Relaxed point defects in ZnGeGa2N4 (I-42m)

Each is one defect in a periodic cell, named by the atoms that it adds and removes. Nearby atoms may have rearranged, and its site needn't be the most stable one. Unless it was free, the lattice is the bulk crystal's, which may come from another functional.

Mg in place of one Ga atom (Ga19Ge10MgN40Zn10, charge -1), relaxed in r2SCAN:
80
Lattice="-4.5243 0 8.8669 -9.0486 4.5243 0 -6.7864 -6.7864 -4.4335" pbc="T T T"
Zn -15.821 -2.25 -4.426
N -14.584 -1.11 -3.363
N -12.493 -3.479 -3.322
Ga -11.297 -4.531 -2.215
Mg -6.782 -4.526 -2.216
Ga -13.569 -2.264 -2.232
Ga -9.05 -2.267 -2.231
Ga -11.32 0.005 -2.218
N -7.893 -5.771 -1.07
N -14.762 -3.334 -1.112
N -10.244 -3.328 -1.108
N -5.673 -3.277 -1.073
N -12.371 -1.201 -1.112
N -7.856 -1.195 -1.113
N -3.311 -1.186 -1.115
N -10.245 1.195 -1.113
Zn -13.57 -4.522 0.003
Zn -9.035 -4.536 -0.005
Ge -15.853 -2.272 -0.004
Ge -11.308 -2.263 0.001
Ge -6.765 -2.257 -0.006
Zn -13.582 0.006 -0.014
Zn -9.047 -0.005 -0.004
Zn -4.517 -0.007 0.006
Ge -11.307 2.266 0.001
Ge -6.781 2.256 -0.002
N -10.251 -5.726 1.125
N -12.371 -3.327 1.118
N -7.844 -3.318 1.108
N -14.768 -1.207 1.103
N -10.243 -1.198 1.117
N -5.723 -1.181 1.13
N -12.367 1.199 1.116
N -7.85 1.196 1.113
N -3.324 1.19 1.112
N -10.241 3.326 1.112
Ga -11.305 -4.522 2.227
Ga -18.09 -2.268 2.216
Ga -13.578 -2.265 2.213
Ga -9.041 -2.268 2.215
Ga -4.527 -2.263 2.211
Ga -15.829 -0.002 2.197
Ga -11.309 0.001 2.216
Ga -6.783 0.007 2.224
Ga -2.254 -0.002 2.231
Ga -9.043 2.267 2.216
N -12.508 -5.583 3.321
N -14.651 -3.467 3.302
N -10.1 -3.461 3.32
N -17.012 -1.066 3.298
N -12.509 -1.062 3.31
N -7.981 -1.062 3.318
N -3.468 -1.078 3.321
N -14.639 1.063 3.312
N -10.11 1.065 3.319
N -5.584 1.068 3.329
Ge -13.575 -4.507 4.438
Ge -9.038 -4.546 4.434
Zn -15.835 -2.268 4.426
Zn -11.32 -2.28 4.442
Zn -6.786 -2.267 4.428
Ge -13.579 -0.007 4.427
Ge -9.048 -0.004 4.433
Ge -4.519 -0.003 4.437
Zn -11.314 2.257 4.436
N -7.981 -3.453 5.542
N -12.554 -3.417 5.507
N -14.653 -1.055 5.544
N -10.112 -1.065 5.542
N -5.587 -1.069 5.546
N -12.513 1.056 5.543
N -7.978 1.057 5.544
N -10.115 3.434 5.557
Ga -11.314 -0.011 6.647
Ga -9.049 2.247 6.649
Ga -13.572 2.255 6.649
Ga -9.049 -2.262 6.663
Ga -6.774 0.005 6.654
N -12.373 3.314 7.747
N -10.246 1.181 7.752

Mg in place of one Ga atom (Ga19Ge10MgN40Zn10, charge +1), loosely relaxed in r2SCAN:
80
Lattice="-4.5243 0 8.8669 -9.0486 4.5243 0 -6.7864 -6.7864 -4.4335" pbc="T T T"
N -12.537 -3.436 -3.309
N -15.249 -1.482 -2.701
Ga -11.305 -4.518 -2.228
Mg -6.786 -4.181 -2.245
Ga -9.078 -2.204 -2.242
Ga -11.337 -0.03 -2.21
Ga -13.643 -2.384 -2.098
N -7.342 -5.994 -1.6
N -10.257 -3.296 -1.131
N -12.418 -1.218 -1.121
N -7.862 -1.175 -1.113
N -3.298 -1.168 -1.098
N -10.269 1.174 -1.148
N -14.698 -3.555 -0.99
N -5.632 -3.195 -1.024
Ge -15.739 -2.364 -0.036
Ge -11.335 -2.244 0.004
Ge -6.75 -2.187 0.011
Zn -13.603 0.005 -0.019
Zn -9.055 0.021 -0.014
Zn -4.513 0.031 0.004
Ge -11.341 2.206 -0.019
Ge -6.797 2.271 0.003
Zn -9.109 4.468 0.038
Zn -9.162 -4.355 0.108
N -10.207 -5.705 1.086
N -12.357 -3.318 1.14
N -7.834 -3.306 1.099
N -14.78 -1.216 1.092
N -10.256 -1.177 1.102
N -5.709 -1.142 1.15
N -12.404 1.171 1.11
N -7.848 1.191 1.105
N -3.3 1.219 1.115
N -10.271 3.2 1.08
Ga -2.205 -0.045 2.115
Ga -11.318 -4.53 2.224
Ga -18.099 -2.272 2.202
Ga -13.582 -2.259 2.225
Ga -9.03 -2.185 2.187
Ga -4.504 -2.242 2.202
Ga -15.794 0.014 2.174
Ga -11.328 0.014 2.216
Ga -6.774 0.036 2.233
Ga -9.049 2.22 2.227
N -12.485 -5.574 3.339
N -14.673 -3.455 3.29
N -10.13 -3.411 3.302
N -17.044 -1.058 3.321
N -7.974 -1.052 3.33
N -12.539 -1.03 3.298
N -3.399 -1.045 3.298
N -10.123 1.041 3.329
N -14.652 1.093 3.311
N -5.549 1.066 3.326
Ge -8.927 -4.348 4.297
Ge -13.578 -4.478 4.422
Zn -15.838 -2.276 4.442
Zn -11.347 -2.189 4.418
Zn -6.753 -2.218 4.424
Ge -13.591 0.02 4.428
Ge -9.05 0.006 4.448
Ge -4.484 -0.006 4.405
Zn -11.308 2.247 4.424
Zn -6.709 2.165 4.532
N -12.605 -3.316 5.45
N -10.126 -1.05 5.545
N -14.684 -1.031 5.522
N -5.56 -1.045 5.543
N -12.52 1.078 5.542
N -10.128 3.48 5.513
N -8.02 -3.446 5.582
N -7.984 1.029 5.587
Ga -11.323 0.019 6.649
Ga -9.058 2.26 6.632
Ga -9.051 -2.176 6.691
Ga -6.758 0.005 6.675
Ga -13.578 2.262 6.656
N -10.256 1.217 7.749
N -12.386 3.359 7.764

Mg in place of one Ga atom (Ga19Ge10MgN40Zn10, atomic moments summing to 0.7 μB), loosely relaxed in r2SCAN:
80
Lattice="-4.5243 0 8.8669 -9.0486 4.5243 0 -6.7864 -6.7864 -4.4335" pbc="T T T"
N -12.544 -3.428 -3.306
N -15.319 -1.459 -2.633
Ga -11.307 -4.508 -2.23
Mg -6.811 -4.179 -2.214
Ga -9.081 -2.196 -2.25
Ga -11.353 0 -2.238
Ga -13.667 -2.345 -2.11
N -7.427 -5.995 -1.507
N -10.248 -3.296 -1.133
N -12.409 -1.21 -1.131
N -7.858 -1.172 -1.118
N -3.296 -1.167 -1.104
N -10.263 1.178 -1.148
N -14.704 -3.545 -0.991
N -5.622 -3.185 -1.03
Ge -15.751 -2.376 -0.008
Ge -11.33 -2.24 -0.003
Ge -6.743 -2.182 0.006
Zn -13.603 0.005 -0.025
Zn -9.056 0.018 -0.014
Zn -4.508 0.029 -0.001
Ge -11.335 2.214 -0.023
Ge -6.799 2.279 0.002
Zn -9.12 -4.378 0.076
Zn -9.088 4.505 0.061
N -10.196 -5.704 1.074
N -12.353 -3.318 1.132
N -7.82 -3.3 1.084
N -14.771 -1.216 1.088
N -10.248 -1.18 1.099
N -5.705 -1.136 1.146
N -12.397 1.174 1.104
N -7.85 1.196 1.103
N -3.3 1.222 1.113
N -10.273 3.215 1.083
Ga -2.225 -0.049 2.133
Ga -11.287 -4.51 2.228
Ga -18.08 -2.256 2.213
Ga -13.578 -2.258 2.22
Ga -9.029 -2.219 2.204
Ga -4.508 -2.248 2.198
Ga -15.808 0.01 2.184
Ga -11.322 0.009 2.209
Ga -6.775 0.038 2.231
Ga -9.051 2.228 2.227
N -12.475 -5.568 3.332
N -14.666 -3.458 3.293
N -10.101 -3.415 3.292
N -17.005 -1.052 3.278
N -3.414 -1.056 3.3
N -12.531 -1.033 3.298
N -7.971 -1.044 3.318
N -10.123 1.043 3.326
N -14.641 1.094 3.301
N -5.548 1.069 3.322
Ge -13.567 -4.478 4.421
Ge -9.045 -4.513 4.404
Zn -15.851 -2.259 4.426
Zn -11.318 -2.214 4.397
Zn -6.777 -2.243 4.423
Ge -13.59 0.02 4.422
Ge -9.046 0.002 4.441
Ge -4.485 -0.004 4.408
Zn -11.31 2.245 4.424
Zn -6.709 2.172 4.527
N -12.602 -3.311 5.45
N -8 -3.427 5.539
N -14.681 -1.026 5.52
N -10.122 -1.048 5.542
N -5.561 -1.044 5.537
N -12.521 1.077 5.543
N -10.13 3.454 5.53
N -7.981 1.028 5.585
Ga -11.318 0.016 6.643
Ga -9.052 2.252 6.641
Ga -9.027 -2.2 6.66
Ga -6.749 0.006 6.673
Ga -13.577 2.27 6.655
N -10.258 1.215 7.753
N -12.387 3.366 7.765
